Relaxed surfaces of CoHf5Ba5PrO18 (R3)

Miller indices refer to the conventional cell with roughly a = 5.8 Å, c = 43.3 Å. A slab's termination, or an adsorbate's site, needn't be the most stable one. Unless it was free, the lattice is the bulk crystal's, which may come from another functional.

A (10-17) slab (15 Ba, 3 Co, 15 Hf, 54 O and 3 Pr atoms), relaxed in r2SCAN+rVV10 with the first 30 atoms held:
90
Lattice="5.8455 0 0 -2.9228 18.7073 0 0 0 27.0566" pbc="T T F"
O 1.379 3.861 11.826
Ba 0 1.35 12.163
O 2.708 1.333 12.312
Ba 0 17.025 12.456
O 3.06 16.965 12.516
O -0.107 14.037 12.72
Co 2.923 3.212 12.823
Ba 2.923 13.982 12.758
Ba 0 11.107 12.923
O 3.05 11.109 12.937
O -0.205 8.181 13.135
O 3.38 5.05 13.286
Ba 2.923 7.951 13.317
Pr 0 4.733 13.761
O 4.401 2.715 14.009
O 1.659 2.95 14.297
Hf 2.923 1.232 14.435
O 1.399 18.48 14.377
O 1.51 15.572 14.605
Hf 2.923 17.075 14.592
O -1.537 18.631 14.562
O -1.403 15.688 14.749
O 1.408 12.626 14.8
Hf 0 14.134 14.81
O 1.561 9.663 14.955
Hf 2.923 11.211 15.014
O -1.535 12.765 14.971
O 1.087 6.558 15.138
Hf 0 8.379 15.144
O -1.355 9.887 15.231
O 4.003 0.784 8.232
Ba 0.088 17.091 8.387
O 2.631 17.071 8.443
O 0.183 13.57 8.578
Ba 2.869 13.582 8.681
O 2.814 10.813 8.804
Ba 0.011 10.788 8.89
Ba 2.859 8.005 9.03
O 0.213 8.116 8.975
Co 5.589 0.276 9.078
O 2.635 4.49 9.276
O 0.365 1.964 9.449
Ba -0.006 4.407 9.408
Pr 2.792 1.775 9.891
O -1.512 18.341 10.098
O -1.517 15.292 10.365
Hf 2.95 16.782 10.438
Hf 0.008 13.885 10.548
O 1.589 18.439 10.493
O 1.4 15.435 10.579
O -1.406 12.355 10.699
O 4.492 6.421 10.827
O 1.553 12.51 10.844
O 4.275 9.367 10.888
Hf 2.914 10.908 10.859
Hf -0.003 7.975 10.971
Hf 2.93 5.145 11.117
O 1.344 9.604 11.074
O 1.636 6.73 11.185
O 4.122 3.398 11.353
O 4.296 7.061 15.79
Ba 2.915 4.564 16.091
O -0.193 4.461 16.33
Ba 0.02 1.544 16.415
O 3.042 1.426 16.489
O 2.851 17.209 16.694
Co 0.015 6.426 16.796
Ba 2.951 14.333 16.85
Ba -0.001 17.204 16.756
O 0.112 14.222 16.925
Ba 0 11.201 17.116
O 2.728 11.583 17.065
O 0.49 8.257 17.181
Pr 2.913 7.759 17.726
O 1.468 5.864 17.917
Hf -0.021 4.386 18.309
O 4.648 6.087 18.272
Hf 2.94 1.562 18.441
O 1.448 2.958 18.357
O 1.483 0.052 18.544
O 4.372 3.006 18.525
Hf 2.921 17.36 18.645
O 4.383 0.061 18.652
O -1.457 15.803 18.773
O 1.498 15.803 18.847
Hf 0.033 14.41 18.867
Hf 2.908 11.624 19.004
O -1.385 12.811 18.978
O 3.097 9.687 19.083
O 1.321 12.776 19.249

A (10-17) slab (15 Ba, 3 Co, 15 Hf, 54 O and 3 Pr atoms), relaxed in r2SCAN+rVV10 with the first 33 atoms held:
90
Lattice="5.8455 0 0 -2.9228 18.7073 0 0 0 27.1325" pbc="T T F"
O 3.38 7.775 11.35
Ba 2.923 10.675 11.381
Pr 0 7.457 11.826
O 4.401 5.44 12.073
O 4.322 2.498 12.441
O 1.659 5.675 12.361
Hf 2.923 3.957 12.5
O 1.386 2.648 12.626
Hf 0 1.092 12.656
O 1.51 18.296 12.67
O -1.403 18.413 12.813
O 1.408 15.351 12.865
Hf 0 16.859 12.875
O 1.561 12.388 13.019
O -1.535 15.49 13.036
Hf 2.923 13.936 13.079
O 1.087 9.282 13.202
Hf 0 11.104 13.209
O -1.355 12.612 13.295
O 4.301 9.782 13.815
Ba 2.923 7.272 14.153
O -0.214 7.255 14.302
Ba 0 4.239 14.446
O 3.06 4.179 14.506
Ba 2.923 1.196 14.748
O -0.107 1.251 14.71
Co 0 9.133 14.813
O 0.127 17.03 14.927
Ba 2.923 17.028 14.913
O 2.717 14.102 15.125
O 0.457 10.971 15.276
Ba 0 13.872 15.307
Pr 2.923 10.654 15.751
Pr 2.952 3.931 8.17
O 1.305 2.441 8.312
Hf 0.029 0.833 8.608
O 4.439 2.397 8.553
O -1.431 18.122 8.578
O 1.451 18.126 8.656
O -1.459 15.145 8.815
Hf -0.003 16.593 8.793
O 1.477 15.152 8.894
O -1.387 9.221 9.037
O -1.459 12.185 8.971
Hf 2.944 13.627 9.037
O 3.805 6.08 9.134
Hf -0.017 10.752 9.248
O 1.443 12.211 9.151
Hf 2.961 7.979 9.39
O 1.513 9.351 9.413
O 1.364 6.557 9.948
Ba -0.011 4.005 10.369
O 2.654 4.062 10.417
Ba 2.941 0.95 10.48
O 0.112 0.979 10.552
Ba 2.918 16.715 10.713
O -0.066 16.764 10.74
Co 2.876 5.93 10.869
Ba 0.016 13.834 10.902
O 3.039 13.792 10.977
O -0.216 10.868 11.185
O 1.479 8.624 16.005
O -1.242 8.882 16.273
O 1.324 5.633 16.388
Hf -0.007 7.159 16.497
O 1.57 2.756 16.626
O 4.233 5.936 16.583
Hf 2.932 4.325 16.665
Hf 0.012 1.383 16.825
O 4.52 2.997 16.752
O -1.547 18.54 16.782
O 4.308 0.016 16.93
O -1.403 15.617 17
O -1.664 12.358 17.087
Hf 0.011 17.124 17.106
Hf 2.928 14.298 17.191
O 1.608 15.812 17.249
O 1.654 12.496 17.295
Ba 0.059 10.474 17.926
O 2.877 10.235 18.188
Ba 2.896 7.646 18.255
Co 2.988 12.082 18.431
O 0.193 7.408 18.451
Ba 0.08 4.398 18.618
O 2.769 4.433 18.662
Ba 2.924 1.505 18.776
O 0.1 1.506 18.862
Ba 3.011 17.398 19.016
O -0.195 17.624 19.024
O 3.107 13.75 19.113

A (10-14) slab (15 Ba, 3 Co, 15 Hf, 54 O and 3 Pr atoms), relaxed in r2SCAN+rVV10 with the first 34 atoms held:
90
Lattice="5.8455 0 0 0 15.9998 0 0 0 29.4126" pbc="T T F"
Pr 2.923 1.262 12.251
O 4.582 15.402 12.333
O 2.717 4.758 12.49
Ba 0 4.491 12.61
O 0.127 7.645 13.016
Ba 2.923 7.647 13.002
Ba 0 10.475 13.548
O 2.816 10.537 13.525
O 4.01 2.694 14.033
O 0.137 13.426 14.045
Ba 2.923 13.499 14.002
Ba 0 0.511 14.462
Hf 2.923 4.458 14.486
O 2.708 0.458 14.602
O 4.483 5.749 14.618
O 1.379 3.027 14.751
O 1.568 5.899 14.941
Hf 0 7.235 15.055
O 4.331 8.659 15.195
O 1.387 8.752 15.395
Co 2.923 2.154 15.559
Hf 2.923 10.119 15.575
O 4.433 11.563 15.729
O 1.519 11.641 15.896
Hf 0 13.023 16.085
O 4.322 14.439 16.221
O 1.386 14.539 16.437
O 3.38 3.822 16.458
O 4.401 1.381 16.586
Hf 2.923 15.839 16.636
Pr 0 3.398 16.841
O 1.659 1.538 16.923
O 5.64 6.894 17.08
Ba 2.923 6.626 17.2
O 5.63 2.792 7.987
Ba 3.014 2.533 8.239
O 3.128 5.323 8.412
Ba 5.821 5.424 8.49
O 5.719 8.48 8.942
Ba 2.971 8.343 9.021
O 3.077 11.131 9.4
Ba 5.812 11.123 9.482
O 1.469 0.76 9.842
Hf 0.051 2.289 9.885
Ba 2.984 14.48 10.004
O 1.477 3.726 10.11
O 5.74 14.333 10.086
O 4.404 0.863 10.17
O 4.449 3.696 10.433
Hf 2.943 5.108 10.438
O 1.456 6.572 10.545
O 4.329 6.629 10.768
Hf 0.022 7.983 10.931
Co 0.099 0.049 11.067
O 1.549 9.388 11.149
O 4.488 9.529 11.334
Hf 2.925 10.905 11.396
O 1.342 12.225 11.616
O 4.253 12.449 11.822
O 0.419 1.7 12.021
Hf 0.002 13.687 12.003
O 1.523 15.207 12.119
Ba 0.028 9.787 17.557
O 3.075 9.776 17.653
Ba 2.922 12.625 18.185
O 5.764 12.666 18.154
Ba 0.026 15.597 18.637
O 3.035 15.543 18.671
O 1.351 4.935 18.763
Ba 2.972 2.459 19.021
O 4.468 5.008 19.026
O 5.769 2.463 19.161
Hf 5.787 6.718 19.168
O 1.433 8.055 19.21
Hf 2.93 9.468 19.572
O 4.125 7.753 19.719
O 4.432 10.803 19.914
O 1.483 10.868 19.86
Co 0.082 4.263 20.065
Hf 5.839 12.312 20.079
O 1.474 13.74 20.306
O 4.391 13.712 20.459
Hf 2.94 15.163 20.599
Pr 2.866 5.32 20.78
O 1.456 0.562 20.875
O 4.366 0.604 20.951
O 0.437 5.889 20.952
Hf 5.841 1.956 21.094
O 1.487 3.462 21.084
O 4.583 3.613 21.293

A (2 0 -2 11) slab (25 Ba, 5 Co, 25 Hf, 90 O and 5 Pr atoms), relaxed in r2SCAN+rVV10 with the first 60 atoms held:
150
Lattice="5.8455 0 0 -2.9228 34.4425 0 0 0 27.019" pbc="T T F"
O 4.01 18.934 11.837
O 0.457 1.79 11.958
O -1.362 22.04 12.009
Hf 2.923 20.743 12.051
O 2.717 4.918 12.164
Hf 0 23.571 12.245
O -1.515 25.001 12.194
Ba 0 4.668 12.319
O 0.127 7.849 12.301
Ba 2.923 7.849 12.287
O 1.568 22.231 12.309
O -1.413 27.95 12.335
Pr 2.923 1.421 12.394
O 2.816 10.783 12.42
O 1.387 25.12 12.379
Hf 2.923 26.498 12.375
O -1.523 30.866 12.44
O -1.445 33.831 12.41
Ba 0 10.724 12.451
Ba 2.923 13.782 12.498
O 1.379 19.36 12.503
O 1.519 28.05 12.491
Hf 0 29.445 12.493
O 0.137 13.715 12.55
Ba 0 16.828 12.552
O 1.386 30.994 12.641
O 2.708 16.794 12.698
Hf 2.923 32.309 12.665
O 1.659 34.031 12.723
Co 2.923 18.602 13.421
O 4.01 3.077 13.969
O 4.483 6.183 14.142
O 3.38 20.375 14.09
Hf 2.923 4.886 14.183
O 4.331 9.144 14.326
O -0.205 23.503 14.296
O 1.568 6.374 14.441
Hf 0 7.714 14.377
Ba 0 26.434 14.419
O 3.05 26.434 14.434
O 1.387 9.263 14.511
Hf 2.923 10.641 14.508
O 4.433 12.093 14.467
O -1.445 17.974 14.542
Pr 0 20.006 14.526
Ba 2.923 23.254 14.451
O 1.379 3.503 14.635
O 1.519 12.193 14.623
Hf 0 13.588 14.626
O 4.322 15.009 14.572
Ba 2.923 29.309 14.583
O -0.107 29.368 14.552
Ba 0 32.367 14.63
Ba 0 0.971 14.685
O 3.06 32.3 14.682
O 2.708 0.937 14.83
O 1.386 15.137 14.773
Hf 2.923 16.451 14.797
O 1.659 18.174 14.855
Co 2.923 2.745 15.553
O 5.552 2.411 7.908
O 3.12 4.998 8.045
Ba -0.049 5.052 8.088
Ba 2.968 2.11 8.221
O -0.125 8.137 8.16
O 3.098 10.759 8.249
Ba 2.965 7.99 8.252
Ba -0.041 10.794 8.346
O -0.285 14.306 8.52
Ba 3.014 14.291 8.462
O 3.997 16.702 8.565
Co -0.262 16.137 9.366
O 1.353 0.525 9.899
Hf 0.009 2.112 9.852
O 1.43 3.594 9.888
O 0.369 17.787 9.899
O 1.496 6.509 10.023
Hf 2.93 4.977 10.075
O 2.621 20.688 10.079
O 4.366 6.499 10.224
Hf 0.013 7.902 10.192
O 1.461 9.427 10.237
Hf 2.936 10.878 10.245
O 1.473 12.371 10.216
Ba 0.009 20.304 10.206
Ba 2.833 23.657 10.239
O 0.198 23.829 10.216
O 4.338 0.741 10.344
O 4.397 3.559 10.27
O 1.406 15.379 10.319
Pr 2.766 17.456 10.322
O 2.799 26.661 10.341
O 4.423 9.436 10.403
O 4.37 12.388 10.441
Ba 0.024 26.537 10.384
Hf 0.037 13.776 10.459
Ba 2.856 29.449 10.502
O 0.173 29.503 10.47
Ba 0.024 32.73 10.506
O 4.508 15.415 10.707
O 2.733 32.608 10.654
Co 0.054 0.029 11.292
O 3.391 4.54 16.187
O 1.341 21.747 16.226
O 1.45 24.903 16.267
Hf -0.061 23.597 16.379
Hf 2.919 26.398 16.389
Ba 2.925 7.402 16.476
O -0.202 7.859 16.457
Ba 0.028 10.587 16.542
O -1.384 21.874 16.482
O -1.422 27.747 16.545
O 1.464 27.798 16.48
Hf -0.018 29.303 16.507
O 1.462 30.72 16.54
O 4.375 2.076 16.615
Pr -0.02 3.962 16.634
O 3.035 10.495 16.62
Hf 2.927 32.19 16.63
O -0.074 13.474 16.732
O -1.475 30.706 16.7
O 1.436 33.606 16.687
Hf 2.89 0.563 16.805
Ba 2.922 13.44 16.784
Ba 0.025 16.464 16.816
Ba 2.973 19.364 16.802
O -1.705 24.714 16.757
O 3.028 16.397 16.859
O -1.493 33.64 16.864
O 1.699 2.248 16.979
O -0.085 19.35 16.953
Co 0.072 21.266 17.605
O 0.173 5.734 18.221
Pr 2.845 22.421 18.166
O 0.426 22.991 18.264
Hf -0.016 7.66 18.384
O 1.539 8.843 18.495
Hf 2.956 10.429 18.567
O 1.464 11.836 18.641
O 4.418 11.831 18.713
Hf -0.001 13.372 18.687
O 1.486 14.789 18.737
O 1.48 20.603 18.724
O 4.242 8.779 18.772
Hf 2.941 16.283 18.819
O 4.391 14.795 18.862
O 1.448 17.684 18.906
Hf -0.009 19.121 18.934
O -1.275 20.774 18.908
O -1.474 17.736 18.985

A (10-11) slab (15 Ba, 3 Co, 15 Hf, 54 O and 3 Pr atoms), relaxed in r2SCAN+rVV10 with the first 39 atoms held:
90
Lattice="5.8455 0 0 -2.9228 14.6042 0 0 0 31.0701" pbc="T T F"
Hf 0 7.576 12.513
O 2.717 4.042 12.928
Ba 0 3.75 12.958
O 1.51 8.899 13.113
O -1.403 8.92 13.297
Ba 2.923 13.994 13.466
O -0.214 13.9 13.582
O 4.01 1.597 13.745
Hf 2.923 10.173 13.91
O 0.127 6.617 14.336
Ba 2.923 6.623 14.323
O 1.379 1.688 14.531
O 1.399 11.474 14.484
Hf 2.923 3.129 14.729
O -1.537 11.501 14.721
Co 2.923 0.605 15.023
O 4.483 4.313 15.26
Hf 0 12.673 15.318
O 1.568 4.354 15.614
Ba 0 9.136 15.73
O 2.816 9.203 15.727
O 1.478 14.153 15.756
Hf 0 5.587 16.142
O -1.264 14.196 16.125
O 3.38 1.906 16.401
Pr 0 1.383 16.631
O 4.331 6.895 16.723
O 1.387 6.92 16.942
O 0.137 11.782 17.129
Ba 2.923 11.864 17.111
Hf 2.923 8.161 17.542
Ba 2.923 4.335 17.987
O -0.205 4.627 17.957
O -1.413 9.484 18.142
O 1.519 9.505 18.325
Ba 0 14.579 18.494
O 2.708 14.485 18.61
O 1.087 2.182 18.773
Hf 0 10.758 18.939
O 0.327 8.276 7.865
O -0.271 3.554 8.064
Ba 2.993 3.335 8.16
Ba 0.137 13.657 8.572
O 2.884 13.383 8.655
Hf -0.087 9.681 9.033
Ba 0.037 6.027 9.065
O 1.521 1.141 9.231
O 3.171 5.758 9.242
O -1.848 10.544 9.203
O 4.441 1.03 9.519
O 1.177 11.104 9.559
Hf 0.022 2.531 9.719
Co 0.144 -0.001 10.126
Hf 2.929 12.037 10.122
O 1.367 3.879 10.407
O 4.278 3.461 10.723
Ba 2.893 8.477 10.732
O -0.14 8.647 10.689
O -1.37 13.41 10.78
Hf 2.934 5 11.085
O 1.702 13.552 11.057
Pr 2.929 0.952 11.552
O 0.466 1.276 11.569
O 1.47 6.42 11.693
O 4.338 6.337 11.909
O 3.032 11.084 12.022
Ba 0.015 11.477 12.106
Ba -0.006 7.214 19.201
O 4.281 2.399 19.428
O 3.008 7.194 19.412
O -1.556 12.007 19.532
Hf -0.006 3.796 19.871
O 1.356 11.988 19.873
Co -0.09 1.196 19.991
O 1.825 4.627 20.463
Hf 2.881 13.253 20.489
O 1.401 0.169 20.714
O 4.591 5.145 20.674
O -0.196 9.631 20.756
Ba 2.865 9.873 20.825
O 4.414 0.186 21.017
Pr 2.679 2.036 21.105
Hf 2.95 6.257 21.108
O 0.322 2.472 21.362
O 1.318 7.316 21.745
O 3.162 12.187 22.101
O 4.011 7.616 22.212
Ba -0.037 12.202 22.339
Hf -0.09 8.525 22.392
O 0.265 10.008 23.499
